Relaxed point defects in Ge3F8 (P21/c)

Each is one defect in a periodic cell, named by the atoms that it adds and removes. Nearby atoms may have rearranged, and its site needn't be the most stable one. Unless it was free, the lattice is the bulk crystal's, which may come from another functional.

Te in place of one Ge atom (F64Ge23Te, charge +1, atomic moments summing to 0.8 μB), loosely relaxed in HSE06:
88
Lattice="0 -10.077 0 9.7193 -5.0385 -0.0039 0.1651 0 11.6969" pbc="T T T"
Ge 4.863 -5.043 0.034
F 6.336 -9.125 0.426
F 1.469 -4.126 0.394
F 1.52 -9.103 0.47
F 6.308 -4.081 0.472
F 5.656 -11.606 0.662
F 0.768 -6.588 0.675
F 5.63 -6.58 0.724
F 0.772 -1.672 0.951
F 9.043 -4.76 1.423
F 4.168 -9.788 1.631
F 8.994 -9.755 1.573
F 4.151 -4.746 1.671
Ge 7.097 -12.197 1.948
Ge 7.105 -7.201 1.981
Ge 2.286 -7.102 1.957
Ge 2.367 -2.175 2.2
F 6.573 -10.544 2.911
F 1.702 -5.472 2.928
F 6.604 -5.484 2.933
F 1.792 -10.525 3.006
F 0.875 -8.035 2.95
F 5.672 -8.037 2.969
F 5.701 -2.968 2.981
F 0.879 -2.997 3.096
Ge 5.093 -9.711 3.851
Ge 5.153 -4.665 3.889
Ge 0.347 -9.644 3.951
Ge 0.268 -4.671 3.955
F 8.068 -7.395 4.192
F 3.256 -7.305 4.189
F 8.181 -12.475 4.279
F 3.199 -2.275 4.288
F 6.536 -9.182 5.218
F 1.712 -9.069 5.262
F 1.676 -4.063 5.306
F 6.571 -4.086 5.291
F 5.966 -11.68 5.379
F 5.898 -6.676 5.358
F 1.117 -6.598 5.393
F 1.057 -1.549 5.51
Ge 7.32 -7.644 5.813
Ge 2.583 -7.516 5.844
Ge 7.387 -12.624 5.874
Ge 2.484 -2.529 5.948
F 3.984 -8.518 6.276
F 8.796 -8.511 6.304
F 8.825 -13.652 6.442
F 3.412 -5.987 6.446
F 8.061 -6.023 6.407
F 3.948 -3.453 6.362
F 8.263 -11.12 6.464
F 3.305 -11.064 6.556
F 6.663 -12.791 7.518
F 6.645 -7.842 7.477
F 1.88 -7.709 7.496
F 1.778 -2.801 7.575
Ge 9.322 -5.323 7.703
Ge 4.811 -10.533 7.793
Ge 9.702 -10.501 7.817
Ge 4.808 -5.391 7.822
F 9.046 -12.151 8.741
F 8.233 -9.626 8.738
F 4.274 -7.08 8.712
F 9.055 -6.929 8.708
F 7.985 -4.608 8.709
F 4.23 -12.174 8.784
F 3.458 -9.594 8.788
F 3.338 -4.607 8.823
F 0.838 -9.785 8.9
Ge 2.826 -7.932 9.646
Ge 7.605 -8.017 9.693
Ge 7.579 -12.833 9.754
Ge 2.801 -2.952 9.763
F 0.879 -5.373 10.035
F 5.787 -10.373 10.07
F 5.744 -5.325 10.103
F 9.05 -13.612 10.935
F 9.128 -8.546 10.939
F 4.279 -8.521 11.024
F 4.241 -3.497 11.063
F 3.57 -10.991 11.248
F 8.437 -11.039 11.206
F 8.245 -6.112 11.295
F 3.579 -5.979 11.291
Te 0.281 -0.188 11.479
Ge 5.033 -10.056 11.685
Ge 0.179 -5.05 11.674

Te in place of one Ge atom (F64Ge23Te), loosely relaxed in HSE06:
88
Lattice="0 -10.077 0 9.7193 -5.0385 -0.0039 0.1651 0 11.6969" pbc="T T T"
Ge 9.718 -10.082 0.013
Ge 4.83 -5.047 0.028
F 1.427 -9.12 0.376
F 6.294 -9.12 0.432
F 1.479 -4.151 0.422
F 6.267 -4.098 0.476
F 5.63 -11.604 0.642
F 0.763 -6.599 0.691
F 5.562 -6.594 0.724
F 0.898 -1.697 0.991
F 8.993 -4.869 1.485
F 4.126 -9.798 1.621
F 9.03 -9.755 1.65
F 4.102 -4.749 1.656
Ge 7.095 -12.163 1.926
Ge 7.072 -7.189 1.956
Ge 2.264 -7.129 1.967
Ge 2.408 -2.171 2.119
F 6.549 -10.507 2.878
F 0.863 -8.079 2.939
F 1.689 -5.52 2.943
F 6.571 -5.478 2.896
F 5.69 -2.953 2.94
F 1.845 -10.531 3.014
F 5.643 -8.011 2.963
F 0.954 -3.025 3.094
Ge 0.368 -9.725 3.947
Ge 5.115 -9.677 3.893
Ge 5.152 -4.633 3.884
Ge 0.274 -4.639 3.951
F 8.12 -12.299 4.177
F 3.244 -7.314 4.193
F 8.079 -7.344 4.17
F 3.3 -2.31 4.297
F 1.732 -9.106 5.244
F 6.561 -9.108 5.189
F 6.604 -4.037 5.179
F 5.905 -6.624 5.348
F 1.737 -4.093 5.302
F 5.941 -11.648 5.382
F 1.103 -6.63 5.406
F 1.12 -1.594 5.413
Ge 7.405 -12.569 5.801
Ge 7.363 -7.552 5.821
Ge 2.566 -7.546 5.843
Ge 2.541 -2.551 5.919
F 8.843 -13.52 6.263
F 3.99 -8.521 6.266
F 8.814 -8.492 6.284
F 8.116 -6.016 6.419
F 3.985 -3.483 6.392
F 3.339 -11.081 6.549
F 8.191 -11.047 6.479
F 3.372 -6.02 6.476
F 6.681 -12.846 7.459
F 1.854 -7.812 7.487
F 6.646 -7.82 7.457
F 1.792 -2.779 7.542
Ge 9.696 -5.346 7.719
Ge 4.841 -10.531 7.832
Ge 9.645 -10.472 7.836
Ge 4.812 -5.451 7.825
F 9.028 -12.152 8.733
F 4.259 -7.098 8.702
F 8.149 -4.568 8.713
F 4.229 -12.18 8.787
F 3.454 -9.602 8.764
F 8.24 -9.61 8.771
F 3.335 -4.616 8.813
F 9.113 -6.981 8.868
F 0.956 -9.719 9.41
Ge 7.522 -13.009 9.565
Ge 2.756 -7.961 9.641
Ge 7.642 -7.907 9.742
Ge 2.789 -2.975 9.746
F 5.741 -10.365 10.059
F 0.853 -5.346 10.063
F 5.716 -5.312 10.086
F 8.952 -13.664 11.038
F 4.22 -8.535 11.033
F 9.121 -8.517 11.045
F 4.215 -3.495 11.056
F 3.544 -11.005 11.236
F 8.427 -11.009 11.287
F 8.068 -6.136 11.251
F 3.551 -5.974 11.26
Te 0.17 -0.203 11.476
Ge 5.002 -10.059 11.682

Se in place of one Ge atom (F64Ge23Se, charge +2), loosely relaxed in r2SCAN+rVV10:
88
Lattice="0 -10.077 0 9.7193 -5.0385 -0.0039 0.1651 0 11.6969" pbc="T T T"
F 6.245 -9.117 0.444
F 6.24 -4.065 0.49
F 1.454 -3.999 0.49
F 5.595 -11.615 0.635
F 5.618 -6.562 0.609
F 0.918 -6.466 0.623
F 0.829 -1.515 0.694
F 1.289 -9.126 0.789
F 4.079 -9.801 1.643
F 9.009 -9.811 1.623
F 3.984 -4.869 1.584
Ge 2.605 -6.707 1.675
Ge 2.265 -2.531 1.66
Ge 7.033 -12.149 1.955
Ge 7.066 -7.171 2.007
F 9.148 -5.098 2.524
F 6.47 -10.491 2.858
F 5.573 -7.973 2.942
F 6.475 -5.491 2.879
F 1.748 -5.411 2.857
F 0.839 -2.954 2.881
F 5.614 -2.962 2.94
F 1.766 -10.284 3.171
F 0.561 -8.148 3.292
Ge 4.995 -9.651 3.794
Ge 0.256 -4.6 3.898
Se 0.371 -9.706 3.971
Ge 5.115 -4.6 3.955
F 3.234 -2.237 4.144
F 8.004 -12.243 4.174
F 3.201 -7.336 4.166
F 8.081 -7.276 4.205
F 6.539 -9.122 5.16
F 6.602 -4.086 5.154
F 1.708 -4.031 5.164
F 1.691 -9.094 5.326
F 1.049 -1.555 5.324
F 1.09 -6.556 5.393
F 5.91 -6.623 5.428
F 5.9 -11.695 5.522
Ge 7.395 -12.608 5.828
Ge 7.339 -7.62 5.825
Ge 2.561 -7.473 5.835
Ge 2.543 -2.489 5.774
F 8.873 -13.587 6.115
F 3.969 -8.467 6.297
F 8.816 -8.534 6.269
F 3.977 -3.44 6.258
F 3.31 -11.017 6.431
F 3.379 -5.944 6.428
F 8.22 -11.094 6.511
F 8.139 -6.061 6.516
F 1.799 -2.743 7.415
F 6.796 -12.986 7.502
F 6.655 -7.907 7.491
F 1.84 -7.702 7.491
Ge 4.784 -10.465 7.718
Ge 9.666 -10.509 7.771
Ge 9.612 -5.591 7.755
Ge 4.827 -5.443 7.781
F 4.235 -12.164 8.67
F 9.151 -12.194 8.716
F 3.318 -9.633 8.712
F 4.215 -7.108 8.718
F 3.35 -4.6 8.728
F 8.18 -9.715 8.795
F 9.026 -7.165 8.781
F 8.285 -4.656 8.849
Ge 2.761 -2.916 9.548
Ge 7.67 -13.022 9.63
Ge 7.51 -8.105 9.63
Ge 2.736 -7.986 9.582
F 1.032 -10.415 10.042
F 5.695 -10.313 10.047
F 5.746 -5.3 10.019
F 0.917 -5.201 10.086
F 4.12 -8.545 11.049
F 4.17 -3.526 11.037
F 9.216 -13.578 11.055
F 9.034 -8.507 11.073
F 8.446 -11.063 11.22
F 3.515 -11.035 11.249
F 3.528 -5.998 11.26
Ge 0.308 -10.07 11.589
Ge 5.028 -5.028 11.637
Ge 4.961 -10.066 11.686
Ge 9.824 -10.041 11.665
F 8.471 -5.803 11.666

Se in place of one Ge atom (F64Ge23Se), loosely relaxed in r2SCAN+rVV10:
88
Lattice="0 -10.077 0 9.7193 -5.0385 -0.0039 0.1651 0 11.6969" pbc="T T T"
Ge 9.663 -10.194 0.014
Ge 4.849 -5.016 0.026
Ge 4.847 -10.093 0.055
F 1.375 -9.24 0.371
F 0.749 -1.725 0.352
F 6.3 -9.146 0.473
F 1.417 -4.192 0.495
F 6.281 -4.05 0.456
F 5.641 -11.625 0.693
F 0.805 -6.668 0.699
F 5.66 -6.537 0.66
F 8.84 -4.938 1.444
F 8.953 -9.942 1.646
F 4.085 -4.749 1.64
Ge 2.143 -2.426 1.634
F 4.119 -9.813 1.699
Ge 7.137 -12.175 2.041
Ge 2.311 -7.141 1.985
Ge 7.166 -7.079 2.033
F 1.303 -0.77 2.474
F 6.53 -10.491 2.912
F 5.667 -7.952 2.95
F 6.561 -5.443 2.917
F 0.788 -3.142 2.851
F 0.935 -8.136 2.952
F 1.689 -5.58 2.954
F 5.685 -2.954 2.982
Ge 5.076 -9.621 3.854
Ge 5.141 -4.604 3.95
Se 1.252 -9.81 4.018
Ge 0.27 -4.667 3.974
F 8.08 -7.308 4.148
F 3.334 -2.166 4.144
F 8.092 -12.246 4.226
F 3.15 -7.391 4.361
F 1.799 -3.955 5.124
F 6.557 -9.073 5.207
F 6.582 -4.033 5.195
F 1.192 -1.454 5.24
F 5.912 -11.609 5.385
F 5.932 -6.574 5.362
F 1.117 -6.421 5.546
Ge 7.374 -7.539 5.812
Ge 2.671 -2.454 5.78
Ge 7.358 -12.545 5.853
F 1.504 -8.895 5.889
Ge 2.545 -7.391 6.067
F 8.846 -8.469 6.239
F 8.773 -13.482 6.35
F 4.084 -3.402 6.265
F 3.381 -10.971 6.446
F 8.196 -6.001 6.418
F 8.141 -10.989 6.52
F 3.957 -8.397 6.515
F 3.481 -5.878 6.489
F 1.84 -2.696 7.358
F 6.599 -12.802 7.485
F 6.667 -7.774 7.461
Ge 9.577 -10.47 7.841
F 1.889 -7.371 7.769
Ge 9.599 -5.453 7.799
Ge 4.786 -10.374 7.883
Ge 4.928 -5.477 7.93
F 9.022 -12.163 8.727
F 4.188 -12.106 8.737
F 9.061 -7.178 8.694
F 8.109 -4.64 8.716
F 8.13 -9.661 8.83
F 3.307 -9.585 8.835
F 3.401 -4.565 8.759
F 4.282 -7.084 8.858
Ge 2.774 -2.937 9.642
Ge 7.578 -13.03 9.689
Ge 2.775 -7.908 9.838
Ge 7.631 -7.944 9.765
F 0.845 -10.367 9.932
F 5.694 -10.344 10.086
F 0.891 -5.404 10.117
F 5.74 -5.261 10.07
F 9.042 -13.646 10.928
F 8.39 -6.095 11.021
F 4.177 -3.493 11.04
F 9.054 -8.644 11.067
F 4.216 -8.534 11.132
F 8.401 -11.149 11.24
F 3.553 -11.029 11.297
F 3.569 -5.976 11.25
Ge 9.821 -5.132 11.577

Se in place of one Ge atom (F64Ge23Se, charge -2), relaxed in r2SCAN+rVV10:
88
Lattice="0 -10.077 0 9.7193 -5.0385 -0.0039 0.1651 0 11.6969" pbc="T T T"
Ge 0.06 -5.003 0.009
F 1.653 -9.131 0.273
F 6.403 -9.274 0.356
F 5.907 -6.611 0.41
F 6.379 -4.082 0.408
F 1.051 -6.475 0.526
F 1.452 -3.964 0.489
F 5.654 -11.697 0.672
F 0.654 -1.367 0.79
F 8.928 -14.262 0.965
F 4.155 -9.806 1.559
F 9.098 -9.911 1.66
F 4.319 -4.952 1.651
Ge 7.111 -12.131 2.036
Ge 2.289 -7.034 2.069
Ge 2.118 -2.072 2.164
Ge 8.156 -6.694 2.396
F 6.483 -10.499 2.892
F 0.657 -2.842 2.942
F 5.542 -7.997 3
F 0.641 -7.168 2.958
F 6.729 -5.34 3.048
F 2.028 -5.233 2.971
F 5.631 -2.953 2.977
F 1.421 -10.413 3.083
Ge 4.933 -9.533 3.693
Se 9.386 -4.99 3.691
Ge 5.134 -4.67 3.824
Ge 0.359 -5.273 3.995
F 7.944 -7.628 4.212
F 7.963 -12.224 4.28
F 3.112 -7.361 4.298
F 3.038 -2.31 4.274
F 6.356 -9.175 5.338
F 6.518 -4.054 5.275
F 5.865 -6.628 5.366
F 1.633 -4.161 5.351
F 5.767 -11.704 5.486
F 1.641 -9.117 5.503
F 1.018 -6.596 5.48
F 0.955 -1.716 5.657
Ge 7.26 -12.563 5.912
Ge 7.203 -7.682 5.892
Ge 2.479 -7.651 5.979
Ge 2.437 -2.636 5.964
F 8.731 -13.476 6.341
F 3.94 -3.536 6.31
F 8.686 -8.567 6.371
F 3.975 -8.526 6.421
F 8.089 -6.095 6.392
F 8.025 -10.987 6.516
F 3.296 -6.069 6.513
F 3.246 -11.148 6.574
F 6.536 -7.774 7.547
Ge 9.58 -5.465 7.54
F 6.579 -12.831 7.581
F 1.778 -7.704 7.648
F 1.82 -2.926 7.647
Ge 4.75 -10.539 7.807
Ge 9.494 -10.297 7.814
Ge 4.795 -5.462 7.819
F 8.938 -12.009 8.634
F 8.109 -4.625 8.578
F 9.052 -7.099 8.652
F 3.356 -9.639 8.798
F 4.282 -7.126 8.76
F 3.375 -4.673 8.835
F 4.198 -2.144 8.773
F 8.134 -9.536 8.882
Ge 7.727 -13.09 9.655
Ge 2.852 -7.942 9.786
Ge 2.814 -2.99 9.829
Ge 7.682 -7.735 9.891
F 5.797 -5.233 9.935
F 5.779 -10.52 10.006
F 0.912 -5.144 10.039
F 1.19 -0.591 9.998
F 9.593 -13.604 10.32
F 8.57 -5.9 10.937
F 4.367 -8.593 10.956
F 9.082 -8.485 11.137
F 4.271 -3.599 11.113
F 3.627 -11.092 11.224
F 8.582 -11.096 11.244
F 3.688 -6.055 11.226
Ge 0.346 -9.997 11.42
Ge 5.097 -10.155 11.643
Ge 5.186 -5.151 11.666

Se in place of one Ge atom (F64Ge23Se, charge -1, atomic moments summing to 0.7 μB), loosely relaxed in r2SCAN+rVV10:
88
Lattice="0 -10.077 0 9.7193 -5.0385 -0.0039 0.1651 0 11.6969" pbc="T T T"
Ge 4.867 -10.076 0.04
F 1.406 -9.224 0.385
F 0.885 -6.603 0.448
F 6.35 -4.056 0.426
F 6.322 -9.136 0.478
F 1.413 -4.102 0.462
F 5.713 -6.542 0.65
F 5.645 -11.613 0.704
F 0.703 -1.616 0.669
F 8.805 -4.801 1.361
F 8.982 -9.927 1.574
F 4.192 -4.739 1.639
F 4.141 -9.76 1.681
Ge 2.125 -2.422 1.861
Ge 7.127 -12.152 2.033
Ge 7.168 -7.084 2.037
Ge 2.141 -7.218 2.091
F 0.302 -7.136 2.846
F 6.514 -10.477 2.922
F 5.661 -7.951 2.94
F 6.55 -5.435 2.918
F 0.721 -3.069 2.949
F 1.761 -10.828 3.027
F 5.648 -2.937 2.977
F 1.939 -5.299 3.054
Se 0.856 -9.196 3.249
Ge 5.032 -9.613 3.827
Ge 5.05 -4.598 3.857
Ge 0.353 -4.821 3.977
F 7.949 -12.307 4.221
F 8.025 -7.312 4.154
F 3.24 -7.413 4.339
F 3.247 -2.422 4.296
F 6.501 -9.104 5.185
F 6.471 -4.06 5.238
F 5.878 -6.611 5.371
F 1.668 -4.128 5.375
F 5.825 -11.645 5.45
F 1.099 -6.659 5.464
F 1.064 -1.648 5.533
F 1.753 -9.176 5.656
Ge 7.321 -7.572 5.804
Ge 7.28 -12.598 5.867
Ge 2.517 -2.576 5.934
Ge 2.534 -7.626 6.007
F 8.769 -8.514 6.25
F 8.739 -13.535 6.3
F 8.146 -6.005 6.4
F 3.961 -3.528 6.42
F 3.348 -11.102 6.547
F 8.092 -11.047 6.499
F 4.036 -8.495 6.503
F 3.356 -6.031 6.53
F 6.581 -12.858 7.52
F 6.629 -7.791 7.461
Ge 9.598 -5.422 7.616
F 1.834 -2.813 7.617
F 1.832 -7.656 7.696
Ge 4.76 -10.454 7.84
Ge 9.578 -10.485 7.778
Ge 4.795 -5.458 7.826
F 9.043 -7.142 8.636
F 9.015 -12.145 8.687
F 8.151 -4.621 8.676
F 4.191 -12.146 8.797
F 3.33 -9.625 8.848
F 8.161 -9.637 8.765
F 4.247 -7.11 8.828
F 3.361 -4.626 8.83
Ge 7.611 -13.065 9.675
Ge 7.641 -7.914 9.691
Ge 2.75 -2.947 9.707
Ge 2.787 -7.933 9.799
F 5.793 -5.279 10.048
F 0.882 -5.247 9.988
F 0.968 -0.444 10.008
F 5.741 -10.356 10.1
F 9.173 -13.649 10.813
F 9.063 -8.577 11.028
F 8.427 -6.075 11.019
F 4.255 -3.486 11.048
F 4.246 -8.521 11.097
F 8.433 -11.104 11.159
F 3.573 -11.013 11.314
F 3.622 -5.969 11.254
Ge 9.862 -10.14 11.633
Ge 9.864 -5.129 11.552
Ge 5.07 -5.015 11.691

Se in place of one Ge atom (F64Ge23Se, charge +1, atomic moments summing to 0.8 μB), loosely relaxed in r2SCAN+rVV10:
88
Lattice="0 -10.077 0 9.7193 -5.0385 -0.0039 0.1651 0 11.6969" pbc="T T T"
Ge 4.818 -10.093 0.013
Ge 0.101 -10.032 0.106
F 6.332 -4.08 0.415
F 1.426 -3.928 0.442
F 6.268 -9.145 0.479
F 0.955 -6.427 0.465
F 1.474 -9.056 0.605
F 5.653 -6.572 0.619
F 5.625 -11.639 0.655
F 0.861 -1.434 0.899
F 4.119 -4.716 1.527
F 9.041 -9.844 1.607
F 4.107 -9.833 1.658
Ge 2.259 -2.592 1.754
Ge 7.096 -12.179 1.933
Ge 2.329 -6.963 1.918
Ge 7.064 -7.209 1.957
F 9.134 -14.761 2.12
F 0.754 -7.482 2.759
F 6.544 -10.53 2.895
F 6.531 -5.505 2.881
F 1.857 -5.228 2.852
F 5.673 -2.977 2.944
F 0.794 -2.946 2.934
F 5.602 -8.009 2.964
F 1.689 -10.051 3.083
Ge 5.059 -9.703 3.83
Se 0.249 -9.507 3.842
Ge 0.291 -4.655 3.888
Ge 5.107 -4.635 3.856
F 8.079 -12.457 4.188
F 3.13 -7.381 4.17
F 8.077 -7.332 4.233
F 3.177 -2.215 4.168
F 6.536 -9.165 5.195
F 1.688 -4.057 5.201
F 6.541 -4.149 5.189
F 1.529 -9.112 5.293
F 5.933 -11.728 5.435
F 5.898 -6.679 5.444
F 1.033 -6.588 5.357
F 1.027 -1.582 5.427
Ge 7.371 -12.691 5.842
Ge 7.345 -7.645 5.846
Ge 2.486 -7.509 5.847
Ge 2.507 -2.503 5.812
F 8.825 -13.686 6.211
F 3.96 -3.453 6.24
F 8.8 -8.583 6.31
F 3.881 -8.533 6.261
F 3.343 -5.993 6.421
F 8.209 -11.17 6.491
F 3.301 -11.034 6.471
F 8.139 -6.101 6.559
F 6.72 -12.992 7.505
F 6.639 -7.932 7.506
F 1.765 -7.741 7.477
F 1.819 -2.788 7.48
Ge 4.753 -10.467 7.769
Ge 9.638 -10.537 7.784
Ge 9.626 -5.603 7.8
Ge 4.82 -5.463 7.761
F 4.229 -12.152 8.679
F 4.23 -7.134 8.695
F 3.364 -4.613 8.712
F 9.131 -12.205 8.766
F 8.149 -9.734 8.78
F 3.317 -9.627 8.776
F 9.017 -7.198 8.793
F 8.294 -4.65 8.877
Ge 7.502 -8.102 9.633
Ge 2.776 -2.944 9.602
Ge 7.665 -13.057 9.707
Ge 2.799 -7.939 9.722
F 5.824 -5.313 10
F 0.877 -5.111 10.008
F 5.722 -10.335 10.074
F 0.917 -10.428 10.201
F 4.268 -3.492 10.944
F 4.196 -8.536 11.054
F 8.99 -8.503 11.082
F 3.619 -5.963 11.128
F 9.129 -13.578 11.206
F 8.443 -11.041 11.194
F 3.538 -11.036 11.255
Ge 9.84 -10.027 11.634
Ge 5.064 -5.024 11.616
F 8.485 -5.895 11.667

Se in place of one Ge atom (F64Ge23Se, charge -4), loosely relaxed in r2SCAN+rVV10:
88
Lattice="0 -10.077 0 9.7193 -5.0385 -0.0039 0.1651 0 11.6969" pbc="T T T"
Ge 0.072 -10.028 0.029
F 1.097 -6.554 0.309
F 1.609 -4.024 0.301
F 6.416 -4.027 0.289
F 6.445 -9.154 0.386
F 5.744 -6.549 0.424
F 1.519 -9.103 0.549
F 5.75 -11.596 0.583
F 0.846 -1.504 0.657
F 9.295 -9.995 1.526
F 4.204 -4.666 1.462
F 4.245 -9.741 1.594
F 8.953 -4.745 1.562
Ge 7.105 -12.178 2.087
Ge 2.205 -7.273 2.07
Ge 2.373 -1.913 2.099
Ge 7.713 -7.221 2.334
F 2.003 -5.415 2.694
F 6.34 -5.201 2.671
F 0.571 -7.518 2.758
F 5.51 -12.893 2.883
F 1.772 -10.538 2.931
F 6.419 -10.542 2.887
F 0.948 -3.05 2.924
F 5.779 -7.891 2.976
F 8.188 -8.838 3.314
Ge 4.881 -4.601 3.524
Ge 0.294 -4.759 3.634
Ge 5.077 -9.428 3.826
F 7.92 -12.277 4.226
F 3.046 -7.344 4.327
F 3.281 -2.288 4.322
Se 8.446 -6.117 4.376
F 6.498 -8.984 5.187
F 6.329 -3.952 5.217
F 1.771 -4.117 5.315
F 5.798 -11.534 5.445
F 1.538 -9.158 5.462
F 5.622 -6.595 5.549
F 0.931 -6.653 5.63
F 1.143 -1.645 5.637
Ge 7.191 -12.582 5.856
Ge 7.245 -7.392 5.878
Ge 2.557 -2.618 5.95
Ge 2.343 -7.688 5.97
F 8.646 -13.528 6.337
F 3.875 -8.546 6.392
F 8.723 -8.479 6.408
F 4.024 -3.542 6.404
F 8.025 -11.008 6.479
F 3.364 -11.126 6.607
F 3.169 -6.093 6.609
F 7.725 -5.861 7.134
F 6.544 -12.8 7.524
F 6.531 -7.916 7.459
Ge 9.496 -10.174 7.572
Ge 9.476 -5.237 7.594
F 1.888 -2.901 7.632
F 1.758 -7.877 7.705
Ge 4.746 -5.489 7.679
Ge 4.808 -10.46 7.81
F 9.079 -11.982 8.702
F 4.218 -7.154 8.747
F 4.272 -12.124 8.767
F 3.367 -9.653 8.839
F 8.205 -9.502 8.816
F 9.217 -7.058 8.816
F 3.398 -4.589 8.804
F 8.383 -4.353 8.913
Ge 2.792 -7.963 9.743
Ge 2.835 -2.944 9.735
Ge 7.773 -12.778 9.81
Ge 7.789 -7.734 9.847
F 5.869 -5.238 9.871
F 0.996 -5.134 9.854
F 5.817 -10.331 10.005
F 1.021 -10.218 10.116
F 4.376 -3.464 10.931
F 4.334 -8.509 11.016
F 9.203 -13.465 11.085
F 8.606 -10.976 11.128
F 9.198 -8.505 11.08
F 3.668 -5.907 11.087
F 8.537 -5.941 11.112
F 3.667 -10.977 11.239
Ge 5.179 -5.054 11.542
Ge 0.391 -5.037 11.537
Ge 5.134 -10.042 11.659

Se in place of one Ge atom (F64Ge23Se, charge -3, atomic moments summing to 0.7 μB), loosely relaxed in r2SCAN+rVV10:
88
Lattice="0 -10.077 0 9.7193 -5.0385 -0.0039 0.1651 0 11.6969" pbc="T T T"
Ge 0.05 -10.038 0.024
F 1.081 -6.561 0.309
F 1.597 -4.035 0.294
F 6.422 -4.025 0.341
F 6.451 -9.153 0.401
F 1.497 -9.107 0.541
F 5.76 -6.54 0.479
F 5.764 -11.594 0.595
F 0.824 -1.511 0.645
F 9.27 -9.984 1.514
F 4.253 -4.686 1.532
F 8.927 -4.735 1.55
F 4.258 -9.751 1.608
Ge 7.14 -12.18 2.085
Ge 2.178 -7.291 2.051
Ge 2.342 -1.918 2.105
Ge 7.636 -7.356 2.161
F 2.002 -5.401 2.705
F 0.555 -7.512 2.758
F 5.559 -12.909 2.905
F 1.716 -10.543 2.925
F 6.456 -10.533 2.902
F 5.81 -7.909 2.922
F 6.394 -5.267 2.86
F 0.91 -3.03 2.946
F 8.193 -8.773 3.296
Ge 0.352 -4.804 3.641
Ge 4.889 -4.571 3.601
Ge 5.094 -9.46 3.816
F 7.936 -12.279 4.232
F 3.075 -7.362 4.311
Se 8.482 -6.079 4.256
F 3.251 -2.256 4.319
F 6.515 -8.938 5.175
F 6.385 -3.971 5.235
F 1.754 -4.121 5.28
F 5.81 -11.538 5.439
F 1.567 -9.165 5.467
F 5.709 -6.531 5.451
F 1.054 -1.666 5.549
F 0.96 -6.654 5.61
Ge 7.215 -12.568 5.87
Ge 7.251 -7.37 5.903
Ge 2.503 -2.603 5.933
Ge 2.372 -7.69 5.959
F 8.666 -13.519 6.343
F 8.723 -8.362 6.31
F 3.908 -8.542 6.39
F 3.984 -3.512 6.389
F 8.05 -10.993 6.482
F 3.289 -11.11 6.602
F 3.212 -6.088 6.583
F 7.774 -5.874 7.066
F 6.553 -12.782 7.531
F 6.498 -7.877 7.459
F 1.827 -2.884 7.597
Ge 9.556 -10.312 7.658
F 1.783 -7.846 7.698
Ge 4.722 -5.456 7.722
Ge 9.522 -5.257 7.686
Ge 4.774 -10.462 7.786
F 9.076 -12.002 8.696
F 4.26 -12.129 8.767
F 3.366 -9.642 8.842
F 8.22 -9.503 8.774
F 4.215 -7.125 8.768
F 9.189 -7.043 8.806
F 3.378 -4.578 8.819
F 8.331 -4.379 8.902
Ge 7.734 -12.802 9.839
Ge 2.795 -7.959 9.757
Ge 7.77 -7.773 9.832
F 0.984 -5.157 9.842
Ge 2.843 -2.915 9.778
F 5.863 -5.232 9.916
F 5.828 -10.329 10.013
F 0.993 -10.219 10.101
F 4.342 -8.512 11.029
F 4.362 -3.464 10.978
F 9.183 -13.472 11.064
F 8.596 -10.984 11.109
F 9.193 -8.513 11.056
F 3.678 -5.912 11.146
F 8.518 -5.95 11.107
F 3.67 -10.979 11.245
Ge 0.379 -5.046 11.533
Ge 5.184 -5.05 11.59
Ge 5.141 -10.05 11.664

Se in place of one Ge atom (F64Ge23Se, charge +2), loosely relaxed in HSE06:
88
Lattice="0 -10.077 0 9.7193 -5.0385 -0.0039 0.1651 0 11.6969" pbc="T T T"
F 6.235 -9.112 0.429
F 6.24 -4.063 0.48
F 1.44 -3.979 0.482
F 5.607 -11.603 0.631
F 5.628 -6.556 0.603
F 0.932 -6.449 0.617
F 0.84 -1.492 0.69
F 1.278 -9.119 0.788
F 4.089 -9.803 1.644
F 9.017 -9.817 1.625
F 3.994 -4.875 1.588
Ge 2.612 -6.706 1.681
Ge 2.264 -2.535 1.656
Ge 7.037 -12.149 1.952
Ge 7.064 -7.179 2.002
F 9.142 -5.089 2.557
F 6.471 -10.496 2.862
F 5.571 -7.976 2.938
F 6.476 -5.501 2.885
F 1.749 -5.411 2.857
F 0.835 -2.952 2.877
F 5.619 -2.964 2.941
F 1.749 -10.274 3.192
F 0.554 -8.16 3.304
Ge 4.995 -9.655 3.79
Ge 0.255 -4.596 3.894
Se 0.37 -9.701 3.977
Ge 5.121 -4.599 3.955
F 8.004 -12.246 4.179
F 3.191 -7.333 4.168
F 8.065 -7.29 4.201
F 3.231 -2.23 4.154
F 6.526 -9.113 5.163
F 6.595 -4.073 5.167
F 1.702 -4.024 5.16
F 1.684 -9.073 5.318
F 1.06 -1.554 5.344
F 1.098 -6.553 5.402
F 5.916 -6.62 5.44
F 5.913 -11.681 5.532
Ge 7.395 -12.603 5.827
Ge 7.336 -7.621 5.822
Ge 2.563 -7.475 5.832
Ge 2.546 -2.494 5.777
F 8.859 -13.588 6.119
F 3.972 -3.451 6.243
F 3.959 -8.479 6.282
F 8.807 -8.538 6.254
F 3.321 -11.031 6.431
F 3.393 -5.959 6.422
F 8.225 -11.096 6.502
F 8.142 -6.073 6.511
F 1.812 -2.751 7.422
F 6.795 -12.973 7.503
F 6.664 -7.902 7.493
F 1.85 -7.702 7.488
Ge 4.787 -10.474 7.73
Ge 9.61 -5.586 7.749
Ge 9.663 -10.508 7.773
Ge 4.828 -5.451 7.779
F 4.243 -12.172 8.666
F 9.142 -12.186 8.714
F 3.317 -9.635 8.707
F 4.226 -7.114 8.715
F 3.346 -4.607 8.721
F 8.175 -9.709 8.786
F 9.025 -7.156 8.784
F 8.282 -4.649 8.84
Ge 2.758 -2.927 9.54
Ge 7.659 -13.022 9.62
Ge 7.509 -8.096 9.624
Ge 2.741 -7.982 9.576
F 1.029 -10.408 10.031
F 5.684 -10.314 10.044
F 5.746 -5.302 10.021
F 0.904 -5.187 10.086
F 9.207 -13.592 11.048
F 4.163 -3.543 11.038
F 4.106 -8.558 11.052
F 9.02 -8.515 11.083
F 8.457 -11.071 11.233
F 3.522 -11.04 11.261
F 3.544 -6.007 11.269
Ge 0.311 -10.067 11.578
Ge 5.034 -5.029 11.637
Ge 4.96 -10.066 11.683
Ge 9.821 -10.04 11.668
F 8.487 -5.807 11.684
